Relaxed structures from a DFT study of these cases:
- a top Zn atom (originally bonded to 3 O) carrying 1 OCH3 (the surface has 1 H on its O atoms) on bare wurtzite ZnO(10-10)
- the reaction Zn* + CH3OH(g) → Zn(OCH3)* + H* (on O) at a top Zn atom (originally bonded to 3 O) on bare wurtzite ZnO(10-10)

They can include metastable forms and reference structures, such as a clean host or a free molecule. Learned potentials proposed many of the starting structures, and made any amorphous part.

A slab (CH4O65Zn64), relaxed in r2SCAN+rVV10 with the first 64 atoms held:
134
Lattice="12.232 0 0 -5.4269 10.9622 0 0 0 30" pbc="T T F"
O 2.527 0.332 6
O 8.643 0.332 6
O 4.228 3.072 6
O 10.344 3.072 6
O -0.187 5.813 6
O 5.929 5.813 6
O 1.514 8.554 6
O 7.63 8.554 6
Zn 0.992 1.289 6.344
Zn 7.108 1.289 6.344
Zn 2.693 4.03 6.344
Zn 8.809 4.03 6.344
Zn -1.722 6.77 6.344
Zn 4.394 6.77 6.344
Zn -0.02 9.511 6.344
Zn 6.096 9.511 6.344
Zn 3.892 1.382 6.815
Zn 10.008 1.382 6.815
Zn -0.522 4.123 6.815
Zn 5.593 4.123 6.815
Zn 1.179 6.863 6.815
Zn 7.295 6.863 6.815
Zn -3.236 9.604 6.815
Zn 2.88 9.604 6.815
O 5.562 0.35 6.964
O 11.678 0.35 6.964
O 1.147 3.091 6.964
O 7.263 3.091 6.964
O 2.848 5.832 6.964
O 8.964 5.832 6.964
O -1.566 8.572 6.964
O 4.55 8.572 6.964
O 3.349 1.715 8.765
O 9.465 1.715 8.765
O -1.066 4.455 8.765
O 5.05 4.455 8.765
O 0.635 7.196 8.765
O 6.751 7.196 8.765
O -3.779 9.936 8.765
O 2.336 9.936 8.765
Zn 6.102 0.01 8.878
Zn 12.218 0.01 8.878
Zn 1.687 2.75 8.878
Zn 7.803 2.75 8.878
Zn 3.389 5.491 8.878
Zn 9.505 5.491 8.878
Zn -1.026 8.231 8.878
Zn 5.09 8.231 8.878
Zn 3.021 0.02 9.675
Zn 9.136 0.02 9.675
Zn 4.722 2.76 9.675
Zn 10.838 2.76 9.675
Zn 0.307 5.501 9.675
Zn 6.423 5.501 9.675
Zn 2.008 8.242 9.675
Zn 8.124 8.242 9.675
O 0.285 1.722 9.758
O 6.401 1.722 9.758
O 1.986 4.463 9.758
O 8.102 4.463 9.758
O -2.428 7.203 9.758
O 3.688 7.203 9.758
O -0.727 9.944 9.758
O 5.389 9.944 9.758
O 5.872 5.819 11.53
O 7.609 8.597 11.529
O 2.495 0.301 11.597
O 8.596 0.38 11.556
Zn 0.829 1.361 11.641
Zn 6.911 1.41 11.641
O 4.221 3.095 11.593
O 10.321 3.069 11.563
Zn 2.531 4.127 11.638
Zn 8.644 4.097 11.609
O -0.209 5.828 11.564
Zn -1.872 6.896 11.626
Zn 4.22 6.884 11.641
O 1.456 8.578 11.552
Zn 5.928 9.606 11.638
Zn -0.224 9.626 11.655
Zn 10.027 1.353 12.441
Zn -0.505 4.109 12.424
Zn 1.184 6.871 12.449
Zn 7.318 6.851 12.359
Zn 2.842 9.627 12.427
Zn 3.883 1.37 12.453
O 1.153 3.071 12.545
Zn 5.586 4.179 12.521
O 8.979 5.798 12.481
O 4.502 8.604 12.512
O 11.686 0.331 12.581
O 5.563 0.357 12.571
O 7.25 3.115 12.564
O 2.848 5.825 12.554
O -1.573 8.566 12.573
Zn -3.276 9.552 12.562
O 6.753 7.224 14.133
O -1.097 4.449 14.341
O 3.363 1.694 14.384
O 9.451 1.744 14.36
Zn 7.754 2.72 14.431
Zn -2.707 5.597 14.35
O 0.633 7.217 14.36
Zn 5.126 8.249 14.417
O 2.321 9.953 14.351
Zn 6.076 0.027 14.529
Zn 1.697 2.74 14.491
O 5.117 4.505 14.463
Zn 3.383 5.49 14.496
Zn -1.075 8.246 14.538
O -3.798 9.803 14.493
Zn 6.816 10.91 14.536
Zn -1.177 2.627 14.917
Zn 0.457 5.408 14.945
Zn 4.879 2.682 15
Zn 2.207 8.137 14.952
Zn -2.287 10.84 15.007
Zn 3.875 10.884 14.957
O 0.338 1.672 15.308
O 1.997 4.447 15.292
O 8.07 4.511 15.283
Zn 6.357 5.728 15.328
O -2.415 7.167 15.323
O 3.759 7.192 15.284
O -0.706 9.939 15.342
O 5.39 9.918 15.33
O 6.431 1.73 15.355
Zn 8.103 8.001 15.378
H 8.314 4.481 16.216
O 7.048 6.89 16.731
H 5.511 8.133 17.416
C 6.271 7.438 17.79
H 5.767 6.64 18.344
H 6.925 7.973 18.485

A slab (CH4O65Zn64), relaxed in r2SCAN+rVV10 with the first 64 atoms held:
134
Lattice="12.232 0 0 -5.4269 10.9622 0 0 0 30" pbc="T T F"
O 2.527 0.332 6
O 8.643 0.332 6
O 4.228 3.072 6
O 10.344 3.072 6
O -0.187 5.813 6
O 5.929 5.813 6
O 1.514 8.554 6
O 7.63 8.554 6
Zn 0.992 1.289 6.344
Zn 7.108 1.289 6.344
Zn 2.693 4.03 6.344
Zn 8.809 4.03 6.344
Zn -1.722 6.77 6.344
Zn 4.394 6.77 6.344
Zn -0.02 9.511 6.344
Zn 6.096 9.511 6.344
Zn 3.892 1.382 6.815
Zn 10.008 1.382 6.815
Zn -0.522 4.123 6.815
Zn 5.593 4.123 6.815
Zn 1.179 6.863 6.815
Zn 7.295 6.863 6.815
Zn -3.236 9.604 6.815
Zn 2.88 9.604 6.815
O 5.562 0.35 6.964
O 11.678 0.35 6.964
O 1.147 3.091 6.964
O 7.263 3.091 6.964
O 2.848 5.832 6.964
O 8.964 5.832 6.964
O -1.566 8.572 6.964
O 4.55 8.572 6.964
O 3.349 1.715 8.765
O 9.465 1.715 8.765
O -1.066 4.455 8.765
O 5.05 4.455 8.765
O 0.635 7.196 8.765
O 6.751 7.196 8.765
O -3.779 9.936 8.765
O 2.336 9.936 8.765
Zn 6.102 0.01 8.878
Zn 12.218 0.01 8.878
Zn 1.687 2.75 8.878
Zn 7.803 2.75 8.878
Zn 3.389 5.491 8.878
Zn 9.505 5.491 8.878
Zn -1.026 8.231 8.878
Zn 5.09 8.231 8.878
Zn 3.021 0.02 9.675
Zn 9.136 0.02 9.675
Zn 4.722 2.76 9.675
Zn 10.838 2.76 9.675
Zn 0.307 5.501 9.675
Zn 6.423 5.501 9.675
Zn 2.008 8.242 9.675
Zn 8.124 8.242 9.675
O 0.285 1.722 9.758
O 6.401 1.722 9.758
O 1.986 4.463 9.758
O 8.102 4.463 9.758
O -2.428 7.203 9.758
O 3.688 7.203 9.758
O -0.727 9.944 9.758
O 5.389 9.944 9.758
O 2.493 0.375 11.53
O 7.579 8.549 11.529
O 8.576 0.347 11.557
Zn 0.806 1.385 11.642
Zn 6.906 1.402 11.641
O 4.201 3.063 11.593
O 10.293 3.109 11.552
Zn 2.527 4.121 11.638
O -0.213 5.821 11.564
O 5.939 5.85 11.597
Zn -1.908 6.839 11.626
Zn 4.251 6.873 11.641
O 1.504 8.57 11.564
Zn -0.16 9.619 11.609
Zn 5.929 9.609 11.638
Zn 8.609 4.151 11.655
Zn 9.967 1.401 12.427
Zn -0.531 4.11 12.449
Zn 1.196 6.849 12.424
Zn -3.217 9.584 12.36
Zn 2.911 9.595 12.441
O 11.622 0.369 12.512
Zn 3.836 1.359 12.521
Zn 5.597 4.132 12.453
O 2.862 5.825 12.544
O -1.536 8.563 12.481
O 5.528 0.341 12.564
O 1.146 3.084 12.555
O 7.252 3.077 12.571
O 8.96 5.83 12.573
Zn 7.32 6.918 12.562
O 4.564 8.563 12.581
O -3.802 9.927 14.134
O 0.629 7.228 14.341
Zn 6.105 0.065 14.43
O 9.444 1.724 14.351
O -1.084 4.452 14.36
O 5.076 4.455 14.383
Zn -1.114 8.163 14.351
O 2.305 9.939 14.36
Zn 6.789 10.929 14.418
O 3.337 1.635 14.464
Zn 1.684 2.752 14.496
Zn 7.775 2.763 14.529
Zn 3.4 5.484 14.491
Zn 9.468 5.525 14.538
O 6.865 7.275 14.492
Zn 5.155 8.234 14.536
Zn 0.46 5.41 14.945
Zn 2.226 8.11 14.917
Zn -1.21 2.632 14.951
Zn 4.865 2.658 15
Zn 6.605 5.46 15.006
Zn 3.872 10.881 14.957
O 0.325 1.661 15.284
O 8.115 4.443 15.342
O 2.005 4.457 15.292
O -2.392 7.205 15.323
O 3.754 7.176 15.308
O -0.786 9.947 15.284
O 5.411 9.952 15.329
Zn -2.635 10.943 15.329
O 6.406 1.689 15.355
Zn -3.9 8.371 15.377
H -0.65 9.742 16.217
O -3.371 9.807 16.732
H -5.14 10.687 17.417
C -4.203 10.263 17.792
H 1.741 0.067 18.379
H -4.438 9.428 18.459

A slab (CH4O65Zn64), relaxed in r2SCAN+rVV10 with the first 64 atoms held:
134
Lattice="12.232 0 0 -5.4269 10.9622 0 0 0 30" pbc="T T F"
O 2.527 0.332 6
O 8.643 0.332 6
O 4.228 3.072 6
O 10.344 3.072 6
O -0.187 5.813 6
O 5.929 5.813 6
O 1.514 8.554 6
O 7.63 8.554 6
Zn 0.992 1.289 6.344
Zn 7.108 1.289 6.344
Zn 2.693 4.03 6.344
Zn 8.809 4.03 6.344
Zn -1.722 6.77 6.344
Zn 4.394 6.77 6.344
Zn -0.02 9.511 6.344
Zn 6.096 9.511 6.344
Zn 3.892 1.382 6.815
Zn 10.008 1.382 6.815
Zn -0.522 4.123 6.815
Zn 5.593 4.123 6.815
Zn 1.179 6.863 6.815
Zn 7.295 6.863 6.815
Zn -3.236 9.604 6.815
Zn 2.88 9.604 6.815
O 5.562 0.35 6.964
O 11.678 0.35 6.964
O 1.147 3.091 6.964
O 7.263 3.091 6.964
O 2.848 5.832 6.964
O 8.964 5.832 6.964
O -1.566 8.572 6.964
O 4.55 8.572 6.964
O 3.349 1.715 8.765
O 9.465 1.715 8.765
O -1.066 4.455 8.765
O 5.05 4.455 8.765
O 0.635 7.196 8.765
O 6.751 7.196 8.765
O -3.779 9.936 8.765
O 2.336 9.936 8.765
Zn 6.102 0.01 8.878
Zn 12.218 0.01 8.878
Zn 1.687 2.75 8.878
Zn 7.803 2.75 8.878
Zn 3.389 5.491 8.878
Zn 9.505 5.491 8.878
Zn -1.026 8.231 8.878
Zn 5.09 8.231 8.878
Zn 3.021 0.02 9.675
Zn 9.136 0.02 9.675
Zn 4.722 2.76 9.675
Zn 10.838 2.76 9.675
Zn 0.307 5.501 9.675
Zn 6.423 5.501 9.675
Zn 2.008 8.242 9.675
Zn 8.124 8.242 9.675
O 0.285 1.722 9.758
O 6.401 1.722 9.758
O 1.986 4.463 9.758
O 8.102 4.463 9.758
O -2.428 7.203 9.758
O 3.688 7.203 9.758
O -0.727 9.944 9.758
O 5.389 9.944 9.758
O 2.491 0.372 11.531
O 7.581 8.551 11.531
O 8.578 0.348 11.556
Zn 0.802 1.382 11.645
Zn 6.91 1.405 11.638
O 4.2 3.061 11.593
O 10.294 3.109 11.552
Zn 2.527 4.12 11.637
O -0.215 5.824 11.563
O 5.937 5.846 11.594
Zn -1.908 6.845 11.627
Zn 4.25 6.871 11.639
O 1.501 8.57 11.563
Zn -0.166 9.615 11.61
Zn 5.931 9.613 11.642
Zn 8.612 4.152 11.655
Zn 9.973 1.4 12.428
Zn -0.527 4.11 12.447
Zn 1.197 6.848 12.423
Zn -3.225 9.59 12.374
Zn 2.914 9.593 12.434
O 11.624 0.367 12.523
Zn 3.834 1.358 12.52
Zn 5.596 4.128 12.451
O 2.862 5.823 12.543
O -1.541 8.566 12.495
O 5.528 0.344 12.552
O 1.149 3.083 12.555
O 7.253 3.08 12.569
O 8.962 5.833 12.574
Zn 7.318 6.914 12.551
O 4.564 8.56 12.573
O -3.811 9.936 14.15
O 9.437 1.73 14.348
O 0.634 7.221 14.343
Zn 6.123 0.076 14.408
O 5.076 4.447 14.381
O -1.083 4.46 14.355
Zn -1.106 8.155 14.361
O 2.309 9.936 14.351
O 3.339 1.618 14.469
Zn 1.687 2.741 14.497
Zn 7.772 2.771 14.528
Zn 3.401 5.48 14.487
Zn 9.471 5.529 14.539
O 6.86 7.268 14.48
Zn 5.151 8.232 14.528
Zn 6.783 10.937 14.454
Zn 0.469 5.4 14.944
Zn 2.232 8.109 14.911
Zn -1.221 2.643 14.95
Zn 4.861 2.652 15
Zn 6.601 5.456 15.003
Zn 3.869 10.888 14.954
O 0.313 1.679 15.282
O 2.013 4.447 15.291
O 8.116 4.449 15.344
O -2.384 7.202 15.342
O 3.756 7.169 15.305
O -0.74 9.941 15.286
O 5.395 9.945 15.321
Zn -2.605 10.915 15.331
O 6.408 1.69 15.355
Zn -3.91 8.354 15.352
H -0.538 9.75 16.209
O -3.417 9.794 16.701
H -1.999 8.795 17.867
C -2.853 9.482 17.958
H -2.523 10.391 18.474
H -3.597 8.992 18.594

A slab (CH4O65Zn64), relaxed in r2SCAN+rVV10 with the first 64 atoms held:
134
Lattice="12.232 0 0 -5.4269 10.9622 0 0 0 30" pbc="T T F"
O 2.527 0.332 6
O 8.643 0.332 6
O 4.228 3.072 6
O 10.344 3.072 6
O -0.187 5.813 6
O 5.929 5.813 6
O 1.514 8.554 6
O 7.63 8.554 6
Zn 0.992 1.289 6.344
Zn 7.108 1.289 6.344
Zn 2.693 4.03 6.344
Zn 8.809 4.03 6.344
Zn -1.722 6.77 6.344
Zn 4.394 6.77 6.344
Zn -0.02 9.511 6.344
Zn 6.096 9.511 6.344
Zn 3.892 1.382 6.815
Zn 10.008 1.382 6.815
Zn -0.522 4.123 6.815
Zn 5.593 4.123 6.815
Zn 1.179 6.863 6.815
Zn 7.295 6.863 6.815
Zn -3.236 9.604 6.815
Zn 2.88 9.604 6.815
O 5.562 0.35 6.964
O 11.678 0.35 6.964
O 1.147 3.091 6.964
O 7.263 3.091 6.964
O 2.848 5.832 6.964
O 8.964 5.832 6.964
O -1.566 8.572 6.964
O 4.55 8.572 6.964
O 3.349 1.715 8.765
O 9.465 1.715 8.765
O -1.066 4.455 8.765
O 5.05 4.455 8.765
O 0.635 7.196 8.765
O 6.751 7.196 8.765
O -3.779 9.936 8.765
O 2.336 9.936 8.765
Zn 6.102 0.01 8.878
Zn 12.218 0.01 8.878
Zn 1.687 2.75 8.878
Zn 7.803 2.75 8.878
Zn 3.389 5.491 8.878
Zn 9.505 5.491 8.878
Zn -1.026 8.231 8.878
Zn 5.09 8.231 8.878
Zn 3.021 0.02 9.675
Zn 9.136 0.02 9.675
Zn 4.722 2.76 9.675
Zn 10.838 2.76 9.675
Zn 0.307 5.501 9.675
Zn 6.423 5.501 9.675
Zn 2.008 8.242 9.675
Zn 8.124 8.242 9.675
O 0.285 1.722 9.758
O 6.401 1.722 9.758
O 1.986 4.463 9.758
O 8.102 4.463 9.758
O -2.428 7.203 9.758
O 3.688 7.203 9.758
O -0.727 9.944 9.758
O 5.389 9.944 9.758
O 7.592 8.574 11.547
O 2.498 0.343 11.554
O 8.598 0.354 11.556
Zn 0.827 1.383 11.637
Zn 6.92 1.399 11.649
O 4.199 3.071 11.573
O 10.302 3.101 11.558
Zn 2.526 4.12 11.64
Zn 8.62 4.135 11.637
O -0.215 5.821 11.561
O 5.916 5.836 11.573
Zn -1.89 6.858 11.618
Zn 4.23 6.868 11.638
O 1.479 8.572 11.559
Zn -0.193 9.627 11.632
Zn 5.921 9.617 11.641
Zn 9.997 1.385 12.436
Zn -0.51 4.103 12.433
Zn 5.593 4.121 12.446
Zn 1.192 6.855 12.429
Zn 2.88 9.605 12.441
O 11.661 0.36 12.536
Zn 3.877 1.357 12.483
O 2.85 5.821 12.546
Zn 7.3 6.897 12.484
O -1.571 8.553 12.518
O 4.542 8.568 12.546
Zn -3.246 9.593 12.463
O 5.558 0.344 12.563
O 1.15 3.079 12.558
O 7.261 3.092 12.566
O 8.963 5.838 12.553
O -1.074 4.464 14.349
O 0.612 7.2 14.342
O -3.765 9.93 14.31
O 3.35 1.676 14.396
O 9.459 1.721 14.352
O 5.058 4.45 14.365
Zn 9.457 5.432 14.431
O 6.784 7.207 14.381
Zn -1.017 8.311 14.396
O 2.333 9.946 14.353
Zn 0.012 0.016 14.465
Zn 6.076 0.016 14.518
Zn 1.697 2.731 14.51
Zn 7.787 2.753 14.52
Zn 3.39 5.487 14.496
Zn 5.084 8.221 14.488
Zn 0.496 5.387 14.937
Zn 4.881 2.645 14.988
Zn -1.221 2.65 14.964
Zn 6.583 5.414 14.999
Zn 2.168 8.141 14.959
Zn 3.897 10.87 14.959
Zn -2.314 10.865 15.17
O 0.311 1.701 15.319
O 6.428 1.703 15.336
O 2.021 4.436 15.309
O 8.125 4.45 15.347
O -2.412 7.188 15.262
O 3.705 7.185 15.3
O -0.708 9.916 15.327
O 5.443 9.921 15.283
Zn 8.006 8.332 15.375
H -2.34 7.245 16.228
H -2.966 10.602 17
O -3.826 8.674 17.16
H -4.708 10.553 17.365
C -3.778 9.993 17.54
H -3.487 10.098 18.593
